Relaxed surfaces of Fe13Si3 (Pm-3m)

Miller indices refer to the conventional cell with roughly a = 5.6 Å. A slab's termination, or an adsorbate's site, needn't be the most stable one. Unless it was free, the lattice is the bulk crystal's, which may come from another functional.

A (110) slab with C added as an adsorbate (1 C, 26 Fe and 6 Si atoms, net moment 56.8 μB), relaxed in RPBE with the first 16 atoms held:
33
Lattice="5.677 0 0 0 8.0285 0 0 0 20.1701" pbc="T T F"
Fe 0 0 5.841
Si 2.839 0 5.816
Fe 1.452 2.001 5.794
Fe 4.225 2.001 5.794
Fe 2.839 4.014 5.779
Fe 1.452 6.028 5.794
Fe 4.225 6.028 5.794
Fe 0 4.014 5.873
Fe 1.413 0 7.818
Fe 4.264 0 7.818
Si 0 2.007 7.827
Fe 2.839 2.007 7.827
Fe 1.413 4.014 7.836
Fe 4.264 4.014 7.836
Si 0 6.021 7.827
Fe 2.839 6.021 7.827
Fe 0 0 9.848
Fe 0 4.014 9.774
Si 2.839 4.014 9.788
Fe 2.839 0 9.889
Fe 1.437 2.024 9.878
Fe 4.24 2.024 9.878
Fe 1.437 6.005 9.878
Fe 4.24 6.005 9.878
Fe 1.232 4.013 11.847
Fe 4.445 4.013 11.847
Si 0 1.951 11.855
Fe 2.839 2.081 11.91
Fe 2.839 5.945 11.91
Si 0 6.075 11.855
Fe 1.423 8.027 11.885
Fe 4.254 8.027 11.885
C 2.839 4.013 12.646

A (110) slab with C added as an adsorbate (1 C, 26 Fe and 6 Si atoms, net moment 56.4 μB), relaxed in RPBE with the first 16 atoms held:
33
Lattice="5.677 0 0 0 8.0285 0 0 0 20.1701" pbc="T T F"
Fe 0 0 5.841
Si 2.839 0 5.816
Fe 1.452 2.001 5.794
Fe 4.225 2.001 5.794
Fe 2.839 4.014 5.779
Fe 1.452 6.028 5.794
Fe 4.225 6.028 5.794
Fe 0 4.014 5.873
Fe 1.413 0 7.818
Fe 4.264 0 7.818
Si 0 2.007 7.827
Fe 2.839 2.007 7.827
Fe 1.413 4.014 7.836
Fe 4.264 4.014 7.836
Si 0 6.021 7.827
Fe 2.839 6.021 7.827
Fe 0 0 9.756
Fe 0 4.014 9.843
Si 2.839 4.014 9.831
Fe 2.839 0 9.881
Fe 1.431 2.012 9.874
Fe 4.246 2.012 9.874
Fe 1.431 6.017 9.874
Fe 4.246 6.017 9.874
Fe 1.189 0 11.832
Fe 4.488 0 11.832
Fe 2.839 1.949 11.915
Si 0 2.089 11.866
Fe 1.432 4.014 11.859
Fe 4.245 4.014 11.859
Si 0 5.939 11.866
Fe 2.839 6.079 11.915
C 2.839 0 12.503

A (110) slab (26 Fe and 6 Si atoms, net moment 58.4 μB), relaxed in RPBE with the first 16 atoms held:
32
Lattice="5.677 0 0 0 8.0285 0 0 0 20.1701" pbc="T T F"
Fe 0 0 5.841
Si 2.839 0 5.816
Fe 1.452 2.001 5.794
Fe 4.225 2.001 5.794
Fe 2.839 4.014 5.779
Fe 1.452 6.028 5.794
Fe 4.225 6.028 5.794
Fe 0 4.014 5.873
Fe 1.413 0 7.818
Fe 4.264 0 7.818
Si 0 2.007 7.827
Fe 2.839 2.007 7.827
Fe 1.413 4.014 7.836
Fe 4.264 4.014 7.836
Si 0 6.021 7.827
Fe 2.839 6.021 7.827
Fe 0 0 9.83
Fe 0 4.014 9.819
Si 2.839 4.014 9.826
Fe 2.839 0 9.871
Fe 1.427 2.013 9.859
Fe 4.25 2.013 9.859
Fe 1.427 6.015 9.859
Fe 4.25 6.015 9.859
Fe 1.376 4.014 11.84
Fe 4.301 4.014 11.84
Fe 1.38 0 11.865
Fe 4.297 0 11.865
Si 0 2.014 11.851
Fe 2.839 2.02 11.856
Si 0 6.014 11.851
Fe 2.839 6.008 11.855

A (110) slab with O added as an adsorbate (26 Fe, 1 O and 6 Si atoms, net moment 58.3 μB), relaxed in RPBE with the first 16 atoms held:
33
Lattice="5.677 0 0 0 8.0285 0 0 0 20.1701" pbc="T T F"
Fe 1.389 0 5.818
Fe 4.288 0 5.818
Si 0 2.011 5.833
Fe 2.839 2.022 5.844
Fe 1.374 4.014 5.823
Fe 4.303 4.014 5.823
Si 0 6.018 5.833
Fe 2.839 6.006 5.844
Fe 0 0 7.836
Fe 2.839 0 7.836
Fe 1.413 2.016 7.836
Fe 4.264 2.016 7.836
Fe 0 4.014 7.836
Si 2.839 4.014 7.836
Fe 1.413 6.013 7.836
Fe 4.264 6.013 7.836
Fe 1.437 4.016 9.837
Fe 4.262 4.013 9.83
Fe 4.281 0.002 9.885
Si 0.014 2.037 9.854
Fe 2.826 2.002 9.865
Si 0.013 5.995 9.852
Fe 2.827 6.026 9.866
Fe 1.404 8.027 9.868
Fe 0.09 0.009 11.839
Fe 5.612 4.023 11.82
Fe 4.246 6.088 11.847
Si 2.778 0.011 11.865
Fe 4.245 1.962 11.854
Fe 2.954 4.024 11.88
Fe 1.459 2.058 11.996
Fe 1.46 5.987 11.999
O 1.439 4.082 12.96

A (110) slab with O added as an adsorbate (26 Fe, 1 O and 6 Si atoms, net moment 58.7 μB), relaxed in RPBE with the first 16 atoms held:
33
Lattice="5.677 0 0 0 8.0285 0 0 0 20.1701" pbc="T T F"
Fe 0 0 5.841
Si 2.839 0 5.816
Fe 1.452 2.001 5.794
Fe 4.225 2.001 5.794
Fe 2.839 4.014 5.779
Fe 1.452 6.028 5.794
Fe 4.225 6.028 5.794
Fe 0 4.014 5.873
Fe 1.413 0 7.818
Fe 4.264 0 7.818
Si 0 2.007 7.827
Fe 2.839 2.007 7.827
Fe 1.413 4.014 7.836
Fe 4.264 4.014 7.836
Si 0 6.021 7.827
Fe 2.839 6.021 7.827
Fe 0 0.001 9.829
Fe 0 4.015 9.847
Si 2.839 4.015 9.809
Fe 2.839 0.001 9.878
Fe 1.436 2.015 9.86
Fe 4.241 2.015 9.86
Fe 1.437 6.016 9.86
Fe 4.24 6.016 9.86
Si 0 1.989 11.826
Si 0 6.05 11.824
Fe 1.407 0.005 11.855
Fe 4.27 0.005 11.855
Fe 2.839 2.058 11.905
Fe 1.314 4.02 11.906
Fe 4.363 4.02 11.906
Fe 2.839 5.981 11.906
O 2.839 4.033 13.001

A (110) slab (26 Fe and 6 Si atoms, net moment 58.3 μB), relaxed in RPBE with the first 16 atoms held:
32
Lattice="5.677 0 0 0 8.0285 0 0 0 20.1701" pbc="T T F"
Fe 1.389 0 5.818
Fe 4.288 0 5.818
Si 0 2.011 5.833
Fe 2.839 2.022 5.844
Fe 1.374 4.014 5.823
Fe 4.303 4.014 5.823
Si 0 6.018 5.833
Fe 2.839 6.006 5.844
Fe 0 0 7.836
Fe 2.839 0 7.836
Fe 1.413 2.016 7.836
Fe 4.264 2.016 7.836
Fe 0 4.014 7.836
Si 2.839 4.014 7.836
Fe 1.413 6.013 7.836
Fe 4.264 6.013 7.836
Si 0 2.034 9.841
Si 0 5.994 9.841
Fe 1.398 0 9.872
Fe 4.279 0 9.872
Fe 2.838 2.005 9.856
Fe 1.427 4.014 9.851
Fe 4.249 4.014 9.851
Fe 2.838 6.023 9.856
Fe 0 4.014 11.802
Fe 0 0 11.856
Si 2.838 0 11.872
Fe 1.448 2 11.88
Fe 4.228 2 11.88
Fe 2.838 4.014 11.911
Fe 1.448 6.029 11.88
Fe 4.228 6.029 11.88
